Relaxed surfaces of HfTaB3Sn (Cmcm)

Miller indices refer to the conventional cell with roughly a = 3.3 Å, b = 28.6 Å, c = 3.1 Å. A slab's termination, or an adsorbate's site, needn't be the most stable one. Unless it was free, the lattice is the bulk crystal's, which may come from another functional.

A (010) slab with CO added as an adsorbate (24 B, 1 C, 8 Hf, 1 O, 8 Sn and 8 Ta atoms), relaxed in r2SCAN with the first 36 atoms held:
50
Lattice="0 6.7084 0 -6.2063 -3.3542 0 0 0 27.2817" pbc="T T F"
Sn -5.431 0 6.156
Sn -2.327 0 6.156
Sn -5.431 3.354 6.156
Sn -2.327 3.354 6.156
Ta -3.879 -1.677 8.354
Ta -3.879 1.677 8.354
Ta -0.776 1.677 8.354
Ta -0.776 5.031 8.354
B -5.431 0 9.17
B -2.327 0 9.17
B -5.431 3.354 9.17
B -2.327 3.354 9.17
B -3.879 0 10.062
B -0.776 0 10.062
B -3.879 3.354 10.062
B -0.776 3.354 10.062
Hf -5.431 -1.677 11.005
Hf -5.431 1.677 11.005
Hf -2.327 1.677 11.005
Hf -2.327 5.031 11.005
B -3.879 0 11.949
B -0.776 0 11.949
B -3.879 3.354 11.949
B -0.776 3.354 11.949
B -5.431 0 12.833
B -2.327 0 12.833
B -5.431 3.354 12.833
B -2.327 3.354 12.833
Hf -3.879 -1.677 13.777
Hf -3.879 1.677 13.777
Hf -0.776 1.677 13.777
Hf -0.776 5.031 13.777
B -5.431 0 14.72
B -2.327 0 14.72
B -5.431 3.354 14.72
B -2.327 3.354 14.72
B -3.879 -0.002 15.608
B -0.776 0 15.611
B -3.879 3.356 15.608
B -0.776 3.354 15.611
Ta -5.448 -1.677 16.421
Ta -5.435 1.677 16.433
Ta -2.323 1.677 16.433
Ta -2.31 5.031 16.421
Sn -3.879 0.027 18.38
Sn -3.879 3.327 18.38
Sn -0.776 0 18.724
Sn -0.776 3.354 18.724
C -3.879 1.677 20.303
O -3.879 1.677 21.451

A (010) slab with CO added as an adsorbate (24 B, 1 C, 8 Hf, 1 O, 8 Sn and 8 Ta atoms), relaxed in r2SCAN with the first 36 atoms held:
50
Lattice="0 6.7084 0 -6.2063 -3.3542 0 0 0 27.2817" pbc="T T F"
Sn -5.431 0 6.156
Sn -2.327 0 6.156
Sn -5.431 3.354 6.156
Sn -2.327 3.354 6.156
Ta -3.879 -1.677 8.354
Ta -3.879 1.677 8.354
Ta -0.776 1.677 8.354
Ta -0.776 5.031 8.354
B -5.431 0 9.17
B -2.327 0 9.17
B -5.431 3.354 9.17
B -2.327 3.354 9.17
B -3.879 0 10.062
B -0.776 0 10.062
B -3.879 3.354 10.062
B -0.776 3.354 10.062
Hf -5.431 -1.677 11.005
Hf -5.431 1.677 11.005
Hf -2.327 1.677 11.005
Hf -2.327 5.031 11.005
B -3.879 0 11.949
B -0.776 0 11.949
B -3.879 3.354 11.949
B -0.776 3.354 11.949
B -5.431 0 12.833
B -2.327 0 12.833
B -5.431 3.354 12.833
B -2.327 3.354 12.833
Hf -3.879 -1.677 13.777
Hf -3.879 1.677 13.777
Hf -0.776 1.677 13.777
Hf -0.776 5.031 13.777
B -5.431 0 14.72
B -2.327 0 14.72
B -5.431 3.354 14.72
B -2.327 3.354 14.72
B -3.879 0 15.612
B -0.775 0 15.612
B -3.879 3.354 15.612
B -0.776 3.354 15.612
Ta -5.431 -1.676 16.424
Ta -5.431 1.676 16.424
Ta -2.327 1.677 16.423
Ta -2.327 5.031 16.423
Sn -3.879 -0.001 18.63
Sn -0.778 -0.001 18.618
Sn -3.877 3.353 18.618
Sn -0.776 3.354 18.63
C -5.431 -2.766 22.4
O -5.431 -1.642 22.48

A (010) slab (24 B, 8 Hf, 8 Sn and 8 Ta atoms), relaxed in r2SCAN with the first 36 atoms held:
48
Lattice="0 6.7084 0 -6.2063 -3.3542 0 0 0 27.2817" pbc="T T F"
Sn -5.431 0 6.156
Sn -2.327 0 6.156
Sn -5.431 3.354 6.156
Sn -2.327 3.354 6.156
Ta -3.879 -1.677 8.354
Ta -3.879 1.677 8.354
Ta -0.776 1.677 8.354
Ta -0.776 5.031 8.354
B -5.431 0 9.17
B -2.327 0 9.17
B -5.431 3.354 9.17
B -2.327 3.354 9.17
B -3.879 0 10.062
B -0.776 0 10.062
B -3.879 3.354 10.062
B -0.776 3.354 10.062
Hf -5.431 -1.677 11.005
Hf -5.431 1.677 11.005
Hf -2.327 1.677 11.005
Hf -2.327 5.031 11.005
B -3.879 0 11.949
B -0.776 0 11.949
B -3.879 3.354 11.949
B -0.776 3.354 11.949
B -5.431 0 12.833
B -2.327 0 12.833
B -5.431 3.354 12.833
B -2.327 3.354 12.833
Hf -3.879 -1.677 13.777
Hf -3.879 1.677 13.777
Hf -0.776 1.677 13.777
Hf -0.776 5.031 13.777
B -5.431 0 14.72
B -2.327 0 14.72
B -5.431 3.354 14.72
B -2.327 3.354 14.72
B -3.879 0 15.612
B -0.775 0 15.612
B -3.879 3.354 15.612
B -0.776 3.354 15.612
Ta -5.431 -1.676 16.424
Ta -5.431 1.676 16.424
Ta -2.327 1.677 16.423
Ta -2.327 5.031 16.423
Sn -3.879 -0.001 18.63
Sn -0.778 -0.001 18.618
Sn -3.877 3.353 18.618
Sn -0.776 3.354 18.63
